Relaxed structures from a DFT study of Na on Ga's site at the threading mixed (a+c) dislocation in GaN (P63mc)

They can include metastable forms and reference structures, such as a clean host or a free molecule. Learned potentials proposed many of the starting structures, and made any amorphous part.

The defect in the perfect supercell (Ga335N336Na, net moment 2 μB), relaxed in r2SCAN:
672
Lattice="17.5099 -19.2996 0 20.6935 19.2996 0 0 0 10.3674" pbc="T T T"
Ga 15.89 -14.672 0.005
Ga 19.127 -14.671 0.007
Ga 1.604 -0.968 0.012
Ga 36.594 -0.956 0.005
Ga 6.392 1.844 -0.001
Ga 34.98 1.843 0.003
Ga 3.232 1.851 0.012
Ga 23.883 15.599 -0.001
N 22.291 -14.701 1.947
N 11.139 -11.945 1.947
N 14.32 -11.941 1.949
N 17.51 -11.942 1.945
N 20.699 -11.94 1.949
N 23.88 -11.945 1.948
N 9.549 -9.19 1.948
N 12.731 -9.187 1.948
N 15.917 -9.187 1.947
N 19.102 -9.187 1.948
N 22.288 -9.186 1.948
N 25.471 -9.189 1.948
N 7.958 -6.434 1.948
N 11.141 -6.432 1.948
N 14.325 -6.431 1.948
N 17.51 -6.431 1.948
N 20.694 -6.431 1.948
N 23.878 -6.431 1.948
N 27.061 -6.433 1.948
N 30.243 -6.435 1.948
N 6.368 -3.678 1.948
N 9.551 -3.676 1.948
N 12.735 -3.675 1.948
N 15.918 -3.675 1.948
N 19.101 -3.675 1.948
N 22.285 -3.675 1.948
N 25.468 -3.675 1.948
N 28.651 -3.677 1.947
N 31.834 -3.678 1.947
N 4.779 -0.921 1.946
N 7.961 -0.919 1.948
N 11.144 -0.919 1.948
N 14.327 -0.919 1.948
N 17.51 -0.919 1.948
N 20.693 -0.919 1.948
N 23.876 -0.919 1.948
N 27.059 -0.919 1.947
N 30.241 -0.92 1.947
N 33.423 -0.922 1.944
N 6.375 1.84 1.95
N 9.555 1.839 1.948
N 12.737 1.838 1.948
N 15.919 1.838 1.948
N 19.101 1.838 1.948
N 22.284 1.838 1.948
N 25.466 1.838 1.948
N 28.647 1.838 1.948
N 31.827 1.839 1.948
N 35.013 1.837 1.95
N 7.963 4.597 1.948
N 11.145 4.596 1.948
N 14.327 4.595 1.948
N 17.51 4.594 1.948
N 20.692 4.594 1.948
N 23.875 4.595 1.948
N 27.057 4.595 1.948
N 30.24 4.596 1.947
N 33.422 4.598 1.945
N 9.553 7.353 1.948
N 12.735 7.351 1.948
N 15.918 7.351 1.948
N 19.101 7.35 1.948
N 22.284 7.35 1.948
N 25.467 7.351 1.948
N 28.65 7.352 1.948
N 11.143 10.109 1.948
N 14.326 10.107 1.948
N 17.509 10.106 1.948
N 20.693 10.106 1.948
N 23.876 10.107 1.948
N 27.06 10.108 1.948
N 15.916 12.862 1.948
N 19.101 12.862 1.948
N 22.285 12.862 1.948
N 25.469 12.862 1.948
N 17.507 15.615 1.949
N 20.693 15.617 1.946
N 23.879 15.615 1.95
N 15.915 -14.698 1.95
N 19.105 -14.697 1.952
N 1.597 -0.926 1.954
N 36.607 -0.926 1.951
N 3.192 1.837 1.954
N 17.514 -17.463 2.116
Ga 14.325 -15.624 2.581
Ga 17.51 -15.644 2.595
Ga 20.694 -15.621 2.584
Ga 12.731 -12.865 2.586
Ga 15.917 -12.861 2.584
Ga 19.102 -12.86 2.585
Ga 22.288 -12.864 2.587
Ga 11.141 -10.108 2.586
Ga 14.324 -10.104 2.587
Ga 17.509 -10.106 2.586
Ga 20.695 -10.104 2.588
Ga 23.879 -10.107 2.587
Ga 27.061 -10.108 2.587
Ga 9.55 -7.352 2.587
Ga 25.469 -7.351 2.587
Ga 28.652 -7.352 2.586
Ga 12.733 -7.35 2.587
Ga 15.918 -7.35 2.586
Ga 19.102 -7.35 2.586
Ga 22.286 -7.349 2.587
Ga 4.778 -4.6 2.588
Ga 7.96 -4.596 2.587
Ga 11.143 -4.594 2.587
Ga 14.326 -4.594 2.587
Ga 17.51 -4.594 2.586
Ga 20.693 -4.594 2.586
Ga 23.877 -4.594 2.586
Ga 27.06 -4.595 2.586
Ga 30.242 -4.596 2.586
Ga 3.188 -1.843 2.587
Ga 6.37 -1.84 2.587
Ga 9.553 -1.838 2.587
Ga 12.736 -1.838 2.587
Ga 15.918 -1.838 2.587
Ga 19.101 -1.838 2.586
Ga 22.285 -1.838 2.586
Ga 25.467 -1.838 2.586
Ga 28.65 -1.839 2.586
Ga 31.833 -1.839 2.585
Ga 35.015 -1.841 2.584
Ga 1.575 0.929 2.6
Ga 4.782 0.917 2.587
Ga 7.965 0.919 2.588
Ga 11.146 0.919 2.587
Ga 14.328 0.919 2.587
Ga 17.51 0.919 2.587
Ga 20.693 0.919 2.586
Ga 23.875 0.919 2.586
Ga 27.057 0.919 2.586
Ga 30.239 0.918 2.587
Ga 33.423 0.917 2.583
Ga 36.63 0.929 2.594
Ga 6.37 3.678 2.588
Ga 9.554 3.677 2.587
Ga 12.736 3.676 2.587
Ga 15.918 3.676 2.587
Ga 19.101 3.675 2.586
Ga 22.284 3.675 2.586
Ga 25.467 3.676 2.586
Ga 28.649 3.676 2.586
Ga 31.833 3.677 2.586
Ga 7.961 6.435 2.587
Ga 11.144 6.433 2.587
Ga 14.327 6.432 2.587
Ga 17.509 6.432 2.587
Ga 20.693 6.432 2.586
Ga 23.876 6.432 2.586
Ga 27.059 6.433 2.586
Ga 30.242 6.434 2.586
Ga 12.734 9.189 2.587
Ga 15.917 9.188 2.587
Ga 19.101 9.188 2.587
Ga 22.284 9.188 2.587
Ga 25.468 9.188 2.587
Ga 28.651 9.19 2.587
Ga 14.324 11.945 2.587
Ga 17.509 11.944 2.587
Ga 20.693 11.944 2.587
Ga 23.877 11.944 2.587
Ga 27.061 11.945 2.587
Ga 15.914 14.7 2.587
Ga 19.1 14.7 2.587
Ga 22.285 14.7 2.587
Ga 20.691 17.46 2.583
N 14.319 -15.62 4.531
N 20.7 -15.619 4.534
N 12.731 -12.864 4.539
N 15.914 -12.854 4.536
N 19.105 -12.854 4.537
N 22.288 -12.863 4.54
N 11.141 -10.107 4.539
N 14.324 -10.103 4.54
N 17.51 -10.105 4.539
N 20.696 -10.103 4.54
N 23.878 -10.107 4.54
N 27.061 -10.109 4.54
N 9.551 -7.352 4.54
N 25.469 -7.351 4.54
N 28.652 -7.353 4.54
N 12.733 -7.349 4.54
N 15.918 -7.349 4.539
N 19.102 -7.349 4.54
N 22.286 -7.349 4.54
N 4.779 -4.6 4.54
N 7.96 -4.596 4.54
N 11.143 -4.594 4.54
N 14.326 -4.594 4.54
N 17.51 -4.594 4.54
N 20.693 -4.594 4.54
N 23.877 -4.594 4.54
N 27.059 -4.595 4.539
N 30.242 -4.597 4.539
N 3.192 -1.848 4.538
N 6.371 -1.84 4.54
N 9.553 -1.838 4.54
N 12.736 -1.838 4.54
N 15.918 -1.838 4.54
N 19.101 -1.837 4.54
N 22.284 -1.838 4.539
N 25.467 -1.838 4.539
N 28.65 -1.839 4.539
N 31.832 -1.84 4.539
N 35.011 -1.847 4.536
N 4.788 0.916 4.538
N 7.965 0.918 4.54
N 11.146 0.919 4.54
N 14.328 0.919 4.54
N 17.51 0.919 4.54
N 20.692 0.919 4.54
N 23.875 0.919 4.539
N 27.057 0.919 4.539
N 30.237 0.918 4.539
N 33.416 0.916 4.535
N 6.371 3.678 4.54
N 9.553 3.676 4.54
N 12.736 3.676 4.54
N 15.918 3.675 4.54
N 19.101 3.675 4.54
N 22.284 3.675 4.54
N 25.467 3.676 4.539
N 28.649 3.676 4.539
N 31.831 3.677 4.539
N 7.961 6.435 4.54
N 11.143 6.433 4.54
N 14.326 6.432 4.54
N 17.509 6.432 4.54
N 20.693 6.432 4.54
N 23.876 6.432 4.54
N 27.059 6.433 4.539
N 30.242 6.434 4.539
N 12.734 9.189 4.54
N 15.917 9.188 4.54
N 19.101 9.188 4.54
N 22.285 9.188 4.54
N 25.468 9.189 4.54
N 28.652 9.19 4.54
N 14.324 11.944 4.54
N 17.508 11.944 4.54
N 20.693 11.944 4.54
N 23.877 11.944 4.54
N 27.062 11.945 4.54
N 15.914 14.699 4.54
N 19.1 14.7 4.54
N 22.286 14.7 4.54
N 20.693 17.453 4.533
N 17.51 -15.6 4.569
N 1.613 0.906 4.573
N 36.592 0.907 4.568
Ga 17.509 -17.461 5.147
Ga 15.909 -14.695 5.168
Ga 19.109 -14.694 5.169
Ga 22.289 -14.702 5.178
Ga 11.14 -11.946 5.178
Ga 14.322 -11.942 5.176
Ga 17.509 -11.944 5.177
Ga 20.697 -11.941 5.177
Ga 23.88 -11.945 5.178
Ga 9.549 -9.19 5.178
Ga 12.732 -9.187 5.178
Ga 15.917 -9.188 5.178
Ga 19.102 -9.187 5.178
Ga 22.288 -9.186 5.178
Ga 25.47 -9.189 5.178
Ga 7.959 -6.434 5.178
Ga 11.142 -6.432 5.178
Ga 14.326 -6.432 5.178
Ga 17.51 -6.431 5.178
Ga 20.694 -6.431 5.178
Ga 23.878 -6.431 5.178
Ga 27.061 -6.433 5.178
Ga 30.243 -6.434 5.178
Ga 6.369 -3.678 5.178
Ga 9.552 -3.676 5.178
Ga 12.735 -3.676 5.178
Ga 15.918 -3.675 5.178
Ga 19.101 -3.675 5.178
Ga 22.285 -3.675 5.178
Ga 25.468 -3.675 5.178
Ga 28.651 -3.676 5.178
Ga 31.834 -3.678 5.178
Ga 1.595 -0.933 5.169
Ga 4.778 -0.921 5.178
Ga 7.961 -0.92 5.178
Ga 11.144 -0.919 5.178
Ga 14.327 -0.919 5.178
Ga 17.51 -0.919 5.178
Ga 20.693 -0.919 5.178
Ga 23.876 -0.919 5.178
Ga 27.059 -0.919 5.178
Ga 30.242 -0.92 5.177
Ga 33.425 -0.92 5.176
Ga 36.607 -0.931 5.168
Ga 3.197 1.841 5.17
Ga 6.374 1.839 5.178
Ga 9.555 1.839 5.179
Ga 12.737 1.838 5.178
Ga 15.919 1.838 5.178
Ga 19.101 1.838 5.178
Ga 22.284 1.838 5.178
Ga 25.466 1.838 5.178
Ga 28.648 1.838 5.178
Ga 31.829 1.838 5.176
Ga 35.007 1.841 5.167
Ga 7.962 4.597 5.178
Ga 11.145 4.595 5.178
Ga 14.327 4.595 5.178
Ga 17.51 4.594 5.178
Ga 20.693 4.594 5.178
Ga 23.875 4.594 5.178
Ga 27.058 4.595 5.178
Ga 30.241 4.596 5.178
Ga 33.424 4.597 5.176
Ga 9.553 7.353 5.178
Ga 12.735 7.352 5.178
Ga 15.918 7.351 5.178
Ga 19.101 7.351 5.178
Ga 22.284 7.351 5.178
Ga 25.467 7.351 5.178
Ga 28.65 7.352 5.178
Ga 11.143 10.109 5.178
Ga 14.325 10.107 5.178
Ga 17.509 10.107 5.178
Ga 20.693 10.106 5.178
Ga 23.876 10.107 5.178
Ga 27.06 10.107 5.178
Ga 15.916 12.862 5.178
Ga 19.1 12.862 5.178
Ga 22.285 12.862 5.178
Ga 25.47 12.862 5.178
Ga 17.506 15.618 5.176
Ga 20.693 15.619 5.177
Ga 23.879 15.617 5.177
N 15.896 -14.691 7.115
N 19.122 -14.691 7.116
N 22.292 -14.7 7.132
N 11.138 -11.944 7.131
N 14.32 -11.94 7.129
N 17.509 -11.946 7.132
N 20.699 -11.94 7.13
N 23.881 -11.944 7.131
N 9.548 -9.189 7.131
N 12.731 -9.186 7.131
N 15.917 -9.188 7.131
N 19.102 -9.188 7.131
N 22.288 -9.186 7.131
N 25.471 -9.188 7.131
N 7.958 -6.434 7.132
N 11.141 -6.431 7.131
N 14.326 -6.432 7.131
N 17.51 -6.431 7.131
N 20.694 -6.431 7.131
N 23.878 -6.431 7.131
N 27.061 -6.433 7.131
N 30.244 -6.434 7.131
N 6.368 -3.678 7.132
N 9.551 -3.676 7.132
N 12.735 -3.675 7.132
N 15.918 -3.675 7.131
N 19.101 -3.675 7.131
N 22.285 -3.675 7.131
N 25.468 -3.675 7.131
N 28.651 -3.676 7.131
N 31.834 -3.678 7.131
N 1.593 -0.944 7.118
N 4.776 -0.92 7.133
N 7.961 -0.919 7.132
N 11.144 -0.919 7.132
N 14.327 -0.919 7.132
N 17.51 -0.919 7.131
N 20.693 -0.919 7.131
N 23.876 -0.919 7.131
N 27.059 -0.919 7.131
N 30.241 -0.92 7.131
N 33.426 -0.92 7.131
N 36.61 -0.944 7.115
N 3.205 1.849 7.118
N 6.376 1.84 7.131
N 9.556 1.839 7.132
N 12.737 1.838 7.132
N 15.919 1.838 7.131
N 19.101 1.838 7.131
N 22.284 1.838 7.131
N 25.466 1.838 7.131
N 28.647 1.839 7.131
N 31.827 1.839 7.129
N 34.997 1.85 7.114
N 7.964 4.597 7.132
N 11.145 4.596 7.132
N 14.327 4.595 7.132
N 17.51 4.594 7.131
N 20.692 4.594 7.131
N 23.875 4.594 7.131
N 27.057 4.595 7.131
N 30.239 4.597 7.131
N 33.42 4.6 7.13
N 9.553 7.354 7.132
N 12.735 7.352 7.131
N 15.918 7.351 7.131
N 19.101 7.35 7.131
N 22.284 7.35 7.131
N 25.467 7.351 7.131
N 28.649 7.353 7.131
N 11.143 10.109 7.131
N 14.326 10.107 7.131
N 17.509 10.106 7.131
N 20.693 10.106 7.131
N 23.876 10.106 7.131
N 27.059 10.108 7.131
N 15.916 12.861 7.131
N 19.1 12.861 7.131
N 22.285 12.861 7.131
N 25.469 12.862 7.131
N 17.506 15.615 7.13
N 20.693 15.615 7.132
N 23.879 15.615 7.131
N 17.508 -17.461 7.15
Ga 17.508 -15.592 7.721
Ga 1.615 0.905 7.713
Ga 36.582 0.903 7.724
Ga 14.319 -15.62 7.766
Ga 20.699 -15.619 7.768
Ga 12.73 -12.863 7.768
Ga 15.912 -12.86 7.768
Ga 19.106 -12.859 7.769
Ga 22.289 -12.862 7.769
Ga 11.14 -10.107 7.77
Ga 14.323 -10.104 7.769
Ga 17.509 -10.106 7.769
Ga 20.696 -10.103 7.769
Ga 23.879 -10.106 7.77
Ga 27.062 -10.108 7.77
Ga 9.55 -7.352 7.77
Ga 25.469 -7.351 7.77
Ga 28.652 -7.352 7.77
Ga 12.733 -7.349 7.77
Ga 15.918 -7.35 7.77
Ga 19.102 -7.35 7.77
Ga 22.286 -7.349 7.77
Ga 4.778 -4.601 7.769
Ga 7.96 -4.596 7.77
Ga 11.143 -4.594 7.77
Ga 14.326 -4.594 7.77
Ga 17.51 -4.594 7.77
Ga 20.693 -4.594 7.77
Ga 23.877 -4.594 7.77
Ga 27.06 -4.595 7.77
Ga 30.242 -4.596 7.769
Ga 3.187 -1.847 7.769
Ga 6.369 -1.839 7.769
Ga 9.553 -1.838 7.77
Ga 12.736 -1.838 7.77
Ga 15.918 -1.838 7.77
Ga 19.101 -1.838 7.77
Ga 22.285 -1.838 7.77
Ga 25.467 -1.838 7.77
Ga 28.65 -1.839 7.769
Ga 31.834 -1.839 7.768
Ga 35.016 -1.846 7.769
Ga 4.784 0.92 7.769
Ga 7.965 0.919 7.769
Ga 11.146 0.919 7.77
Ga 14.328 0.919 7.77
Ga 17.51 0.919 7.77
Ga 20.693 0.919 7.77
Ga 23.875 0.919 7.77
Ga 27.057 0.919 7.769
Ga 30.238 0.919 7.768
Ga 33.419 0.921 7.768
Ga 6.372 3.678 7.769
Ga 9.554 3.677 7.77
Ga 12.736 3.676 7.77
Ga 15.919 3.676 7.77
Ga 19.101 3.675 7.77
Ga 22.284 3.675 7.77
Ga 25.466 3.676 7.77
Ga 28.648 3.676 7.769
Ga 31.83 3.677 7.768
Ga 7.962 6.435 7.77
Ga 11.144 6.433 7.77
Ga 14.327 6.432 7.77
Ga 17.509 6.432 7.77
Ga 20.693 6.432 7.77
Ga 23.876 6.432 7.77
Ga 27.058 6.433 7.77
Ga 30.241 6.434 7.769
Ga 12.734 9.189 7.77
Ga 15.917 9.188 7.77
Ga 19.101 9.188 7.77
Ga 22.284 9.188 7.77
Ga 25.468 9.188 7.77
Ga 28.651 9.19 7.77
Ga 14.324 11.944 7.77
Ga 17.508 11.944 7.77
Ga 20.693 11.943 7.77
Ga 23.877 11.944 7.77
Ga 27.061 11.945 7.77
Ga 15.914 14.699 7.769
Ga 19.099 14.699 7.768
Ga 22.286 14.698 7.769
Ga 20.692 17.454 7.767
N 17.51 -15.346 9.618
N 1.842 0.774 9.618
N 36.374 0.782 9.619
N 14.318 -15.619 9.723
N 20.701 -15.618 9.725
N 12.727 -12.861 9.722
N 22.292 -12.86 9.723
N 15.901 -12.831 9.722
N 19.118 -12.831 9.722
N 11.14 -10.106 9.723
N 14.321 -10.096 9.722
N 17.51 -10.1 9.722
N 20.698 -10.096 9.722
N 23.879 -10.106 9.723
N 27.062 -10.108 9.723
N 9.551 -7.352 9.723
N 25.469 -7.351 9.723
N 28.651 -7.353 9.723
N 12.733 -7.347 9.723
N 15.918 -7.348 9.723
N 19.102 -7.348 9.723
N 22.287 -7.346 9.723
N 4.783 -4.606 9.723
N 7.962 -4.597 9.723
N 11.143 -4.594 9.723
N 14.326 -4.593 9.723
N 17.51 -4.593 9.723
N 20.693 -4.593 9.723
N 23.877 -4.593 9.723
N 27.059 -4.595 9.723
N 30.241 -4.598 9.723
N 3.205 -1.868 9.723
N 34.997 -1.871 9.722
N 6.375 -1.842 9.723
N 9.554 -1.839 9.723
N 12.736 -1.838 9.723
N 15.919 -1.837 9.723
N 19.101 -1.837 9.723
N 22.284 -1.837 9.723
N 25.467 -1.838 9.723
N 28.648 -1.839 9.723
N 31.828 -1.843 9.722
N 4.812 0.915 9.723
N 7.972 0.917 9.723
N 11.148 0.918 9.723
N 14.328 0.919 9.723
N 17.51 0.919 9.723
N 20.692 0.919 9.723
N 23.874 0.919 9.723
N 27.054 0.918 9.723
N 30.23 0.917 9.722
N 33.388 0.916 9.721
N 6.375 3.679 9.723
N 9.555 3.677 9.724
N 12.736 3.676 9.723
N 15.918 3.675 9.723
N 19.101 3.675 9.723
N 22.284 3.675 9.723
N 25.466 3.676 9.723
N 28.647 3.676 9.723
N 31.827 3.679 9.722
N 7.963 6.436 9.723
N 11.144 6.433 9.723
N 14.326 6.432 9.723
N 17.509 6.432 9.723
N 20.692 6.432 9.723
N 23.875 6.432 9.723
N 27.058 6.433 9.723
N 30.24 6.435 9.722
N 12.733 9.188 9.723
N 15.917 9.188 9.723
N 19.101 9.187 9.723
N 22.285 9.188 9.723
N 25.468 9.188 9.723
N 28.651 9.19 9.723
N 14.322 11.943 9.723
N 17.508 11.942 9.723
N 20.693 11.942 9.723
N 23.878 11.943 9.723
N 27.063 11.944 9.723
N 15.909 14.693 9.722
N 19.099 14.695 9.722
N 22.286 14.696 9.723
N 20.692 17.452 9.725
Na 17.513 -17.463 10.278
Ga 22.296 -14.697 10.363
Ga 11.136 -11.944 10.362
Ga 14.309 -11.929 10.365
Ga 17.509 -11.938 10.359
Ga 20.709 -11.929 10.366
Ga 23.883 -11.943 10.362
Ga 9.548 -9.189 10.362
Ga 12.729 -9.183 10.362
Ga 15.916 -9.185 10.362
Ga 19.103 -9.185 10.362
Ga 22.291 -9.182 10.363
Ga 25.471 -9.188 10.362
Ga 7.959 -6.434 10.362
Ga 11.141 -6.431 10.362
Ga 14.326 -6.431 10.362
Ga 17.51 -6.43 10.362
Ga 20.694 -6.43 10.362
Ga 23.879 -6.43 10.362
Ga 27.061 -6.433 10.362
Ga 30.243 -6.435 10.362
Ga 6.37 -3.68 10.363
Ga 9.552 -3.676 10.362
Ga 12.735 -3.675 10.362
Ga 15.918 -3.675 10.362
Ga 19.102 -3.675 10.362
Ga 22.285 -3.675 10.362
Ga 25.468 -3.675 10.362
Ga 28.65 -3.677 10.362
Ga 31.832 -3.68 10.362
Ga 4.784 -0.924 10.362
Ga 7.964 -0.92 10.363
Ga 11.145 -0.919 10.362
Ga 14.327 -0.919 10.362
Ga 17.51 -0.919 10.362
Ga 20.693 -0.919 10.362
Ga 23.875 -0.919 10.362
Ga 27.058 -0.919 10.362
Ga 30.239 -0.92 10.361
Ga 33.419 -0.923 10.359
Ga 9.56 1.839 10.363
Ga 12.738 1.838 10.362
Ga 15.919 1.838 10.362
Ga 19.101 1.838 10.362
Ga 22.283 1.838 10.362
Ga 25.464 1.838 10.362
Ga 28.643 1.839 10.362
Ga 31.812 1.843 10.365
Ga 7.965 4.599 10.363
Ga 11.146 4.596 10.362
Ga 14.327 4.595 10.362
Ga 17.51 4.594 10.362
Ga 20.692 4.594 10.362
Ga 23.875 4.594 10.362
Ga 27.057 4.595 10.362
Ga 30.238 4.598 10.362
Ga 33.417 4.601 10.361
Ga 19.101 7.35 10.362
Ga 9.554 7.354 10.362
Ga 12.735 7.351 10.362
Ga 15.918 7.35 10.362
Ga 22.284 7.35 10.362
Ga 25.467 7.351 10.362
Ga 28.649 7.352 10.362
Ga 11.143 10.109 10.362
Ga 14.325 10.106 10.362
Ga 17.509 10.105 10.362
Ga 20.693 10.105 10.362
Ga 23.876 10.106 10.362
Ga 27.06 10.107 10.362
Ga 15.914 12.857 10.362
Ga 19.101 12.858 10.362
Ga 22.284 12.859 10.362
Ga 25.471 12.858 10.363
Ga 17.502 15.6 10.365
Ga 20.691 15.61 10.362
